Relaxed point defects in Ba6WTa3Zn2O18 (I4/mmm)

Each is one defect in a periodic cell, named by the atoms that it adds and removes. Nearby atoms may have rearranged, and its site needn't be the most stable one. Unless it was free, the lattice is the bulk crystal's, which may come from another functional.

One O vacancy (Ba24O71Ta12W4Zn8, net moment 2 μB), relaxed in r2SCAN:
119
Lattice="0.0001 11.5324 0 -11.5324 -0.0001 0 14.4157 14.4157 12.3802" pbc="T T T"
O -10.099 1.436 0.01
O -1.432 1.433 0.009
O -4.3 1.467 0.007
Ta -8.637 2.869 0.013
O -10.101 4.332 0.043
O -7.204 4.333 0.008
O -4.335 4.331 0.001
O -1.426 4.341 0.006
W -0.006 5.768 0.006
O -10.109 7.19 0.003
O -7.201 7.198 0.007
O -4.34 7.202 0.011
O -1.426 7.19 0.002
Ta -2.901 8.668 0.007
O -10.097 10.099 0.004
O -7.233 10.066 0.003
O -4.305 10.072 0.021
O -1.436 10.105 0.014
W -5.772 11.54 0.008
O -2.867 2.893 1.949
O -5.778 5.759 1.902
O -0.01 5.775 1.915
O -8.658 8.631 1.944
O 0.008 11.543 1.905
O -8.604 2.837 1.989
O -2.874 8.637 1.956
Ba -5.713 2.901 2.091
Ba -5.788 8.614 2.109
Ba -8.668 11.482 2.083
O -5.812 11.577 2.136
Ba -2.847 11.557 2.115
Ba -0.023 2.897 2.158
Ba -8.665 5.784 2.152
Ba -2.884 5.764 2.164
Ba -0.002 8.65 2.157
O 4.36 7.145 4.051
O -4.416 7.152 4.058
O -1.395 7.166 4.071
O 1.372 7.161 4.07
Zn -2.826 8.589 4.07
Zn 2.847 8.636 4.059
O 1.375 10.134 4.056
O -1.381 10.176 4.058
O 4.285 10.323 4.09
Ta -5.614 11.376 4.145
O -1.371 12.934 4.057
O 1.485 12.902 4.068
O -4.565 13.008 4.096
Zn -2.87 14.453 4.114
Zn 2.736 14.558 4.058
O 4.388 15.824 4.067
O -4.375 15.928 4.06
O -1.392 15.931 4.077
O 1.36 15.941 4.069
Ta -5.775 5.752 4.23
O -4.316 10.079 4.154
Ta 0.018 11.536 4.229
Ta -0.022 5.791 4.252
O 5.642 11.637 6.034
O 0.014 11.536 6.114
O -0.005 17.326 6.134
O 5.741 17.305 6.115
O -2.87 8.632 6.245
Ba 5.758 8.599 6.248
Ba -0.001 8.661 6.201
Ba 2.873 11.471 6.24
Ba -0.044 14.419 6.225
O 2.948 14.354 6.198
Ba -2.892 17.262 6.224
Ba 2.879 17.305 6.203
O 2.889 8.631 6.253
Ba -2.836 11.578 6.264
O -2.869 14.41 6.265
Ba 5.86 14.421 6.256
Ta 2.902 14.397 8.098
Ta 2.882 20.165 8.15
Ta 8.65 20.18 8.131
Ta 8.664 14.417 8.237
O -1.504 10.041 8.312
O 1.501 10.029 8.302
O 4.271 10.023 8.298
O 7.252 10.039 8.27
Zn 0.01 11.534 8.331
Zn 5.763 11.534 8.294
O -1.469 13.012 8.264
O 1.512 13.026 8.307
O 4.275 13.022 8.339
O 7.259 13.009 8.261
O -1.473 15.818 8.267
O 1.517 15.785 8.265
O 4.273 15.79 8.31
O 7.252 15.815 8.266
Zn 0.002 17.299 8.314
Zn 5.765 17.287 8.329
O -1.503 18.802 8.331
O 1.497 18.787 8.309
O 4.272 18.783 8.307
O 7.254 18.801 8.313
Ba 5.797 14.411 10.211
Ba 11.518 14.416 10.205
Ba 2.886 17.287 10.205
Ba 8.65 17.271 10.212
Ba 5.762 20.181 10.213
Ba 11.534 20.184 10.212
Ba 2.885 23.06 10.212
Ba 8.647 23.095 10.213
O 8.663 14.407 10.304
O 11.564 17.309 10.438
O 5.752 23.035 10.437
O 11.552 23.049 10.448
O 2.882 14.419 10.482
O 5.748 17.314 10.461
O 2.892 20.167 10.47
O 8.638 20.189 10.478
W 2.884 14.418 12.369
O 7.187 15.879 12.377
Ta 11.526 17.287 12.375
W 8.645 20.181 12.371
Ta 5.777 23.072 12.369
